Relaxed surfaces of PrPdSb (P63/mmc)

Miller indices refer to the conventional cell with roughly a = 4.6 Å, c = 8.2 Å. A slab's termination, or an adsorbate's site, needn't be the most stable one. Unless it was free, the lattice is the bulk crystal's, which may come from another functional.

A (10-12) slab (6 Pd, 6 Pr and 6 Sb atoms), relaxed in RPBE with the first 10 atoms held:
18
Lattice="4.6615 0 0 0 11.5127 0 0 0 22.2748" pbc="T T F"
Sb 0 6.266 6.539
Pd 2.331 0.62 7.011
Pr 2.331 8.491 7.095
Pr 0 2.874 7.209
Sb 0 10.914 7.188
Pd 2.331 5.202 7.427
Sb 2.331 3.444 9.408
Pd 0 9.2 9.408
Pr 2.331 0.094 9.887
Pr 0 5.85 9.887
Sb 2.331 8.265 10.338
Pd 0 2.449 10.426
Pd 2.331 6.493 12.318
Sb 0 0.765 12.633
Pr 0 8.81 12.558
Pr 2.331 3.199 12.682
Pd 2.331 11.062 12.776
Sb 0 5.426 13.221

A (10-12) slab with C added as an adsorbate (1 C, 12 Pd, 12 Pr and 12 Sb atoms), relaxed in RPBE with the first 20 atoms held:
37
Lattice="9.3231 0 0 0 11.5127 0 0 0 22.2748" pbc="T T F"
Sb 0 6.266 6.539
Sb 4.662 6.266 6.539
Pd 2.331 0.62 7.011
Pd 6.992 0.62 7.011
Pr 2.331 8.491 7.095
Pr 6.992 8.491 7.095
Pr 0 2.874 7.209
Pr 4.662 2.874 7.209
Sb 0 10.914 7.188
Sb 4.662 10.914 7.188
Pd 2.331 5.202 7.427
Pd 6.992 5.202 7.427
Sb 2.331 3.444 9.408
Sb 6.992 3.444 9.408
Pd 0 9.2 9.408
Pd 4.662 9.2 9.408
Pr 2.331 0.094 9.887
Pr 6.992 0.094 9.887
Pr 0 5.85 9.887
Pr 4.662 5.85 9.887
Sb 2.331 8.226 10.348
Sb 6.992 8.212 10.269
Pd 4.665 2.493 10.437
Pd 9.319 2.493 10.437
Pd 6.992 6.377 12.238
C 2.331 8.844 12.548
Sb 0.091 0.808 12.612
Sb 4.57 0.809 12.614
Pd 2.331 6.649 12.589
Pr 4.794 8.856 12.646
Pr 9.191 8.855 12.646
Pr 2.331 3.23 12.687
Pr 6.992 3.211 12.696
Pd 2.331 10.909 12.769
Pd 6.992 11.354 12.89
Sb 0.012 5.429 13.208
Sb 4.65 5.429 13.209

A (10-12) slab (12 Pd, 12 Pr and 12 Sb atoms), relaxed in RPBE with the first 20 atoms held:
36
Lattice="9.3231 0 0 0 11.5127 0 0 0 22.2748" pbc="T T F"
Sb 0 6.266 6.539
Sb 4.662 6.266 6.539
Pd 2.331 0.62 7.011
Pd 6.992 0.62 7.011
Pr 2.331 8.491 7.095
Pr 6.992 8.491 7.095
Pr 0 2.874 7.209
Pr 4.662 2.874 7.209
Sb 0 10.914 7.188
Sb 4.662 10.914 7.188
Pd 2.331 5.202 7.427
Pd 6.992 5.202 7.427
Sb 2.331 3.444 9.408
Sb 6.992 3.444 9.408
Pd 0 9.2 9.408
Pd 4.662 9.2 9.408
Pr 2.331 0.094 9.887
Pr 6.992 0.094 9.887
Pr 0 5.85 9.887
Pr 4.662 5.85 9.887
Sb 6.992 8.237 10.294
Pd -0.001 2.418 10.451
Pd 4.662 2.418 10.451
Sb 2.331 8.361 10.498
Pd 6.992 6.373 12.222
Pd 2.331 6.413 12.292
Pd 2.331 10.452 12.476
Sb 0.112 0.647 12.625
Sb 4.549 0.647 12.625
Pr 4.824 8.702 12.637
Pr 9.16 8.702 12.637
Pr 2.331 3.121 12.676
Pr 6.992 3.119 12.678
Pd 6.992 11.156 12.826
Sb 0 5.36 13.228
Sb 4.661 5.36 13.228

A (10-12) slab with H added as an adsorbate (1 H, 12 Pd, 12 Pr and 12 Sb atoms), relaxed in RPBE with the first 20 atoms held:
37
Lattice="9.3231 0 0 0 11.5127 0 0 0 22.2748" pbc="T T F"
Sb 0 6.266 6.539
Sb 4.662 6.266 6.539
Pd 2.331 0.62 7.011
Pd 6.992 0.62 7.011
Pr 2.331 8.491 7.095
Pr 6.992 8.491 7.095
Pr 0 2.874 7.209
Pr 4.662 2.874 7.209
Sb 0 10.914 7.188
Sb 4.662 10.914 7.188
Pd 2.331 5.202 7.427
Pd 6.992 5.202 7.427
Sb 2.331 3.444 9.408
Sb 6.992 3.444 9.408
Pd 0 9.2 9.408
Pd 4.662 9.2 9.408
Pr 2.331 0.094 9.887
Pr 6.992 0.094 9.887
Pr 0 5.85 9.887
Pr 4.662 5.85 9.887
Sb 2.331 8.209 10.266
Pd 4.664 2.457 10.434
Pd 9.32 2.457 10.434
Sb 6.992 8.38 10.564
Pd 2.331 6.307 12.167
Pd 6.992 6.351 12.277
Sb 4.732 0.661 12.55
Sb 9.252 0.661 12.55
Pd 6.992 10.494 12.48
Pr 2.331 3.018 12.683
Pr 6.992 3.095 12.694
Pr 0.234 8.712 12.68
Pr 4.427 8.712 12.68
Pd 2.331 11.07 13.011
Sb 0.01 5.332 13.2
Sb 4.652 5.332 13.2
H 2.331 9.447 13.74

A (10-12) slab with H added as an adsorbate (1 H, 12 Pd, 12 Pr and 12 Sb atoms), relaxed in RPBE with the first 20 atoms held:
37
Lattice="9.3231 0 0 0 11.5127 0 0 0 22.2748" pbc="T T F"
Sb 0 6.266 6.539
Sb 4.662 6.266 6.539
Pd 2.331 0.62 7.011
Pd 6.992 0.62 7.011
Pr 2.331 8.491 7.095
Pr 6.992 8.491 7.095
Pr 0 2.874 7.209
Pr 4.662 2.874 7.209
Sb 0 10.914 7.188
Sb 4.662 10.914 7.188
Pd 2.331 5.202 7.427
Pd 6.992 5.202 7.427
Sb 2.331 3.444 9.408
Sb 6.992 3.444 9.408
Pd 0 9.2 9.408
Pd 4.662 9.2 9.408
Pr 2.331 0.094 9.887
Pr 6.992 0.094 9.887
Pr 0 5.85 9.887
Pr 4.662 5.85 9.887
Sb 2.331 8.169 10.269
Pd 0.002 2.488 10.476
Pd 4.659 2.488 10.476
Sb 6.992 8.42 10.565
Pd 6.992 6.464 12.329
Pd 2.331 6.514 12.492
Pd 6.992 10.562 12.517
Sb 4.772 0.686 12.61
Sb 9.213 0.686 12.61
Pr 6.992 3.105 12.7
Pr 2.331 3.179 12.666
Pr 0.226 8.74 12.682
Pr 4.435 8.74 12.682
Pd 2.331 11.29 12.852
Sb 4.696 5.315 13.154
Sb 9.289 5.315 13.154
H 2.331 8.104 13.606
